Relaxed structures: amorphous Fe71B16Zr13

A learned potential made each cell by melting and quenching, and DFT then relaxed it at 0 K.

A cell of the glass, with its volume free (16 B, 71 Fe and 13 Zr atoms), relaxed in r2SCAN:
100
Lattice="10.6897 0 0 0 10.6897 0 0 0 10.6897" pbc="T T T"
B 5.382 5.418 0.319
Fe 3.876 6.73 0.3
B 9.457 8.659 0.357
Fe 0.068 4.621 0.489
Fe 2.144 8.375 0.505
Fe 4.812 9.055 0.545
Fe 7.331 8.489 0.708
B 5.728 3.74 0.764
Fe 7.431 5.212 0.752
Fe 0.324 1.93 1.005
Fe 0.261 10.22 1.228
Fe 6.45 0.036 1.269
Fe 8.989 3.371 1.293
Fe 9.174 6.729 1.271
B 0.135 8.136 1.377
Fe 2.166 3.493 1.465
Fe 5.855 6.929 1.717
Zr 3.077 0.171 1.795
Fe 6.942 2.369 1.84
Zr 1.518 6.139 2.007
Fe 4.366 2.687 2.131
Fe 4.233 5.117 2.116
Fe 8.929 9.129 2.309
Fe 3.748 7.953 2.58
Fe 6.619 4.511 2.806
Fe 1.507 8.825 2.902
Zr 9.005 0.969 3.12
Fe 0.173 3.552 3.059
Fe 9.311 5.316 3.122
B 0.88 0.172 3.172
Fe 5.647 0.995 3.301
Fe 1.795 1.926 3.327
Fe 7.691 7.062 3.255
B 8.475 3.418 3.35
Fe 10.301 7.555 3.441
Zr 6.121 9.175 3.434
Fe 2.722 4.445 3.749
B 10.464 9.685 3.781
B 3.781 1.586 3.901
Fe 5.286 6.151 4.09
Fe 4.893 3.48 4.285
Fe 7.065 2.44 4.508
Fe 2.429 7.141 4.457
B 7.094 0.311 4.825
B 8.987 7.104 4.886
Fe 8.629 9.332 4.853
Zr 2.847 10.061 4.873
Fe 9.615 3.065 5.188
Zr 7.728 4.972 5.286
Zr 0.434 5.562 5.251
Fe 4.496 7.997 5.326
Zr 0.157 0.667 5.585
Fe 5.112 0.997 5.59
Fe 6.941 7.566 5.643
Fe 0.198 8.391 5.632
Zr 2.502 2.769 5.735
Fe 3.578 5.403 5.887
Fe 8.245 1.288 6.221
B 5.579 6.023 6.28
Fe 6.448 9.86 6.574
Zr 5.559 3.458 6.891
Fe 8.927 7.156 6.878
Fe 2.555 7.364 6.975
Fe 3.959 9.662 7.272
Fe 0.09 2.811 7.415
Fe 9.71 4.937 7.36
Fe 2.094 0.98 7.49
Fe 1.726 4.875 7.5
Fe 5.27 7.696 7.474
Fe 1.423 9.439 7.579
Fe 8.097 3.355 7.739
Zr 9.13 9.761 7.676
Fe 4.4 1.123 7.849
Fe 7.067 5.859 7.785
B 7.2 8.082 7.831
Fe 0.262 7.086 7.953
Fe 6.851 1.105 8.25
B 9.036 1.517 8.326
Fe 3.375 3.34 8.305
Fe 4.31 5.701 8.306
B 0.252 4.984 9.085
Fe 6.163 9.554 9.134
Fe 0.395 0.869 9.203
B 1.733 7.98 9.153
Fe 3.755 8.15 9.165
B 2.703 1.587 9.325
Fe 8.587 7.748 9.349
Fe 6.11 4.381 9.365
Fe 8.825 5.332 9.528
Fe 9.782 3.042 9.628
Fe 2.154 5.88 9.604
Fe 1.494 3.243 9.718
Fe 0.165 9.217 9.688
Fe 2.579 10.243 9.694
Fe 6.139 7.073 9.77
Fe 7.495 2.707 10.074
Zr 4.989 1.607 10.344
Fe 0.14 6.928 10.328
Fe 3.773 4.168 10.54
Zr 8.67 0.35 10.56

A cell of the glass, with its volume free (16 B, 71 Fe and 13 Zr atoms), relaxed in r2SCAN:
100
Lattice="10.682 0 0 0 10.682 0 0 0 10.682" pbc="T T T"
Fe 10.458 2.149 0.047
B 0.279 4.227 0.017
B 5.85 3.032 0.056
Fe 4.436 10.395 0.136
B 10.437 0.124 0.48
Zr 8.19 3.748 0.509
B 1.438 3.04 0.733
Fe 5.543 5.012 0.801
Fe 2.127 4.995 0.961
Fe 6.335 1.337 1.088
Zr 3.811 2.811 1.223
Fe 7.913 6.475 1.175
Fe 10.387 5.854 1.34
Zr 5.312 7.75 1.34
Fe 2.232 7.404 1.605
B 3.356 9.394 1.66
Fe 10.476 3.618 2.045
Fe 7.487 9.278 1.971
Fe 1.047 1.408 2.228
Zr 10.036 8.296 2.295
Zr 9.117 0.968 2.364
Fe 6.286 3.402 2.445
Fe 5.327 10.247 2.418
B 6.608 5.562 2.548
Fe 3.285 0.622 2.766
B 1.543 5.683 2.765
Fe 1.522 9.677 2.798
B 5.25 1.627 3.053
Fe 1.899 3.541 3.13
Zr 4.089 5.584 3.143
Fe 8.396 4.43 3.263
Fe 7.989 6.938 3.471
Fe 3.751 8.592 3.606
Fe 7.019 0.621 3.85
Fe 10.467 5.42 3.903
B 8.21 2.509 3.971
Fe 1.611 7.393 4.007
Fe 3.962 2.906 4.132
Fe 6.163 8.699 4.14
Fe 8.707 9.402 4.326
Fe 0.099 0.199 4.366
Fe 10.539 2.764 4.384
B 0.191 8.92 4.531
Fe 2.064 1.444 4.664
Fe 6.298 2.898 4.747
Fe 6.53 5.383 4.811
Fe 2.115 5.187 4.93
B 8.68 5.664 5.134
Zr 4.764 0.434 5.28
Fe 9.922 7.325 5.301
Fe 8.915 1.1 5.418
Fe 8.579 3.673 5.636
Fe 3.838 6.957 5.554
Fe 7.48 7.475 5.749
Fe 4.524 4.597 5.838
Zr 2.199 9.513 5.821
Fe 7.248 9.988 6.064
Fe 2.438 3.227 6.244
Fe 0.469 1.465 6.621
Fe 7.033 1.669 6.642
Fe 1.464 7.045 6.555
Fe 5.164 8.673 6.591
Fe 10.046 9.576 6.639
Zr 0.187 4.737 6.7
Fe 4.881 2.537 7.066
Fe 6.683 4.057 7.071
Fe 8.308 5.714 7.309
Fe 2.852 1.34 7.476
Fe 5.509 6.324 7.499
Fe 3.041 5.132 7.669
Fe 10.098 7.278 7.745
B 1.423 0.048 7.883
Fe 3.321 7.55 7.931
Fe 5.762 0.043 8.017
Fe 8.324 0.167 8.166
Zr 9.206 2.691 8.225
Zr 7.572 8.335 8.191
B 3.412 3.174 8.33
Fe 1.24 8.857 8.413
Fe 3.545 9.945 8.355
B 9.849 9.062 8.829
B 7.508 4.405 8.885
Fe 10.5 0.312 9.061
Fe 6.761 2.191 9.072
Fe 1.522 3.325 9.115
Fe 5.159 4.169 9.115
Fe 9.533 5.087 9.335
Fe 5.216 8.268 9.305
Fe 4.494 1.712 9.486
Zr 1.285 6.269 9.519
Fe 6.773 6.176 9.698
Fe 3.977 6.143 10.059
Fe 9.267 7.258 10.065
Fe 2.995 8.496 10.318
Fe 6.618 10.094 10.277
Zr 2.074 0.542 10.432
Fe 8.424 1.054 10.447
Fe 8.901 9.502 10.628
B 7.321 8.095 10.652
Fe 0.542 8.841 10.651

A cell of the glass, with its volume free (16 B, 71 Fe and 13 Zr atoms), relaxed in r2SCAN:
100
Lattice="10.6986 0 0 0 10.6986 0 0 0 10.6986" pbc="T T T"
Fe 1.397 5.721 0.143
Fe 10.02 0.533 0.185
Fe 7.574 0.973 0.191
Fe 3.999 4.301 0.448
Fe 1.765 1.328 0.46
Fe 10.36 3.014 0.735
Fe 3.991 6.444 0.728
Fe 7.01 3.243 0.756
B 5.734 7.353 0.855
Zr 8.067 7.005 0.956
Zr 0.016 8.352 1.097
Fe 2.062 9.872 1.161
B 3.08 2.579 1.314
Fe 4.304 8.868 1.429
Fe 6.129 5.216 1.573
Fe 8.425 9.697 1.634
Fe 10.412 5.585 1.816
Fe 1.854 4.103 1.923
Fe 2.242 7.143 1.914
B 6.36 8.567 1.925
Fe 6.237 10.634 1.996
Fe 3.941 0.653 2.126
B 6.001 2.003 2.077
Fe 8.491 4.376 2.248
Fe 0.224 0.288 2.482
B 3.372 5.267 2.466
Fe 4.485 3.349 2.565
Zr 8.439 1.687 2.724
Fe 10.685 3.419 3.153
Zr 4.954 6.822 3.329
Fe 2.699 9.026 3.267
Zr 2.212 1.967 3.622
Fe 6.568 3.698 3.647
Fe 9.645 7.399 3.69
Fe 7.455 8.456 3.71
Fe 7.532 6.026 3.77
Fe 5.242 9.471 3.829
Fe 9.169 10.119 3.901
Fe 5.564 1.472 4.007
Zr 1.374 6.144 4.124
B 7.029 10.604 4.134
Fe 3.469 4.609 4.479
Fe 3.438 0.055 4.72
Fe 10.358 1.494 4.833
B 4.944 3.305 4.872
Zr 8.879 4.061 5.039
Zr 0.971 9.668 5.268
Fe 1.184 3.689 5.405
B 9.391 8.634 5.409
Fe 7.965 1.207 5.528
B 4.235 6.135 5.608
Fe 3.616 8.279 5.553
Fe 6.105 7.554 5.695
Fe 6.196 5.08 5.763
Fe 5.512 0.095 5.91
Fe 7.466 9.471 5.918
B 9.38 10.331 5.894
Fe 8.478 6.827 5.999
Fe 3.732 2.107 6.11
Fe 6.223 2.645 6.449
Fe 0.393 7.552 6.538
Fe 1.38 1.39 6.635
Fe 2.316 6.02 6.638
Fe 10.555 5.356 6.838
Fe 4.152 4.331 6.887
Fe 3.111 10.398 7.037
Fe 10.205 2.985 7.115
B 8.191 2.409 7.269
B 7.003 6.255 7.32
Fe 4.793 6.733 7.445
Fe 9.725 0.728 7.497
Fe 9.352 8.871 7.532
Fe 5.126 9.218 7.613
Fe 1.87 3.8 7.708
Fe 8.24 4.508 7.687
B 4.758 0.909 7.761
Fe 2.761 8.117 7.917
B 4.822 2.646 8.075
Zr 7.164 0.284 8.304
Fe 7.063 8.063 8.339
Fe 2.908 1.721 8.521
Fe 8.922 6.603 8.649
Fe 6.771 2.926 8.837
Zr 0.885 9.926 8.84
Fe 0.614 7.047 8.863
B 3.842 3.738 9.001
Fe 3.099 5.777 9.038
Fe 0.566 1.98 9.079
Fe 10.641 4.492 9.151
Fe 8.953 2.414 9.346
Zr 5.966 5.322 9.421
Fe 4.82 7.761 9.611
Zr 3.807 10.158 9.73
Fe 8.851 9.274 9.839
Fe 2.101 3.452 10.196
Fe 2.431 7.98 10.343
Fe 8.596 4.651 10.392
B 10.091 6.221 10.406
Zr 4.92 1.966 10.49
Fe 6.473 9.314 10.575

A cell of the glass, with its volume free (16 B, 71 Fe and 13 Zr atoms), relaxed in r2SCAN:
100
Lattice="10.6915 0 0 0 10.6915 0 0 0 10.6915" pbc="T T T"
B 3.495 9.421 0.046
Fe 7.893 3.001 0.268
Fe 7.694 0.685 0.373
Fe 3.686 0.795 0.42
Zr 1.884 7.521 0.539
Fe 10.056 1.493 0.702
Zr 5.85 9.551 0.78
Fe 9.883 4.069 1.049
Fe 4.721 6.998 1.1
Fe 9.343 6.522 1.226
Fe 1.265 0.033 1.257
Zr 3.177 4.529 1.322
Zr 9.033 9.182 1.406
Fe 5.784 2.116 1.525
Zr 6.733 4.886 1.622
Fe 3.148 9.45 2.078
Fe 2.843 1.994 2.233
Fe 0.604 5.819 2.497
Fe 8.388 2.635 2.613
Fe 7.078 7.443 2.566
Fe 7.642 0.479 2.764
Fe 0.818 8.656 2.827
Fe 2.858 6.954 2.918
Fe 10.28 0.206 2.999
Zr 0.452 2.902 3.122
Fe 8.97 5.01 3.162
Fe 4.636 3.331 3.338
B 6.404 2.175 3.42
Fe 4.858 8.202 3.355
Fe 5.011 5.754 3.52
Zr 4.712 0.449 3.601
Fe 1.921 0.29 3.663
Fe 9.256 7.259 3.873
B 7.215 5.943 3.997
Fe 6.677 9.44 3.991
Fe 2.245 4.869 4.092
Fe 6.9 3.935 4.208
B 9.193 1.366 4.268
Fe 2.931 8.888 4.595
Fe 2.691 2.501 4.71
Fe 1.169 7.163 4.669
Fe 9.166 3.254 4.897
Fe 7.264 1.451 5.046
B 3.94 4.263 4.989
Fe 10.546 5.25 4.953
Zr 8.9 9.753 5.049
Fe 0.732 9.481 5.13
B 4.852 9.333 5.251
Fe 0.401 1.151 5.352
Fe 3.648 6.569 5.395
Fe 5.069 2.402 5.733
Fe 8.327 5.62 5.806
Zr 6.493 7.551 5.839
Fe 5.54 5.003 5.918
Fe 0.688 3.444 6.199
Zr 3.029 0.357 6.422
Fe 10.072 7.558 6.386
Fe 7.346 3.555 6.501
Fe 6.079 10.448 6.505
Fe 1.718 5.772 6.566
B 9.463 4.006 6.718
Fe 3.07 3.71 6.843
Fe 1.812 8.191 7.046
Zr 9.122 1.452 7.136
Fe 4.175 8.62 7.082
B 6.626 1.762 7.155
Fe 0.025 10.016 7.335
Fe 8.311 9.311 7.686
B 5.123 1.233 7.797
Fe 10.351 5.547 7.763
Fe 4.254 6.136 7.842
Fe 1.281 2.047 7.935
Fe 5.198 3.454 7.927
B 8.435 4.75 7.893
Fe 8.289 6.937 7.942
Fe 6.539 5.537 8.139
B 1.268 4.287 8.205
Fe 6.209 8.38 8.591
Fe 6.993 0.282 8.79
Fe 7.457 3.077 8.77
Fe 1.947 6.441 8.798
Fe 3.428 1.895 8.89
Fe 10.065 3.44 8.93
Fe 4.505 10.325 8.951
B 10.599 1.428 9.285
Fe 3.018 4.216 9.25
Zr 1.712 10.277 9.312
Zr 10.096 7.774 9.402
Fe 3.9 8.04 9.379
Fe 9.488 10.434 9.535
B 8.872 1.719 9.587
B 5.431 6.661 9.666
B 7.834 9.229 9.847
Fe 5.594 1.904 9.924
Fe 8.595 5.249 9.921
Fe 5.363 4.578 10.062
B 3.769 6.081 10.059
Fe 0.614 5.164 10.262
Fe 1.544 2.426 10.546
Fe 7.262 7.223 10.585
